Relaxed crystal structures

Mn2NF (I-42d), relaxed in r2SCAN+U:
{"group": "I-42d", "cell": {"a": 4.754, "c": 10.157}, "sites": [["N", "4a", 0, 0, 0], ["F", "4b", 0, 0, 0.5], ["Mn", "8d", 0.197, 0.25, 0.125]]}

MnOF2 (C2/c), relaxed in r2SCAN+U:
{"group": "C2/c", "cell": {"a": 8.199, "b": 4.974, "c": 5.27, "beta": 124.65}, "sites": [["Mn", "4c", 0.25, 0.25, 0], ["O", "4e", 0, 0.6149, 0.25], ["F", "8f", 0.1786, 0.0665, 0.2464]]}

MnOF2 (P4/mbm), relaxed in r2SCAN+U:
{"group": "P4/mbm", "cell": {"a": 5.371, "c": 3.56}, "sites": [["Mn", "2a", 0, 0, 0], ["O", "2b", 0, 0, 0.5], ["F", "4g", 0.2077, 0.7077, 0]]}

CoMnF6 (P-1), relaxed in r2SCAN+U:
{"group": "P-1", "cell": {"a": 5.289, "b": 5.422, "c": 5.261, "alpha": 56.63, "beta": 55.83, "gamma": 55.07}, "sites": [["Mn", "1a", 0, 0, 0], ["Co", "1h", 0.5, 0.5, 0.5], ["F", "2i", 0.8559, 0.6136, 0.2672], ["F", "2i", 0.6268, 0.2473, 0.8888], ["F", "2i", 0.2352, 0.8818, 0.6335]]}

CoMnF6 (P21/c), relaxed in r2SCAN+U:
{"group": "P2_1/n", "cell": {"a": 5.062, "b": 5.258, "c": 7.322, "beta": 90.14}, "sites": [["Mn", "2c", 0, 0.5, 0], ["Co", "2b", 0.5, 0, 0], ["F", "4e", 0.112, 0.4796, 0.2357], ["F", "4e", 0.7071, 0.3173, 0.0575], ["F", "4e", 0.1749, 0.2079, 0.9472]]}
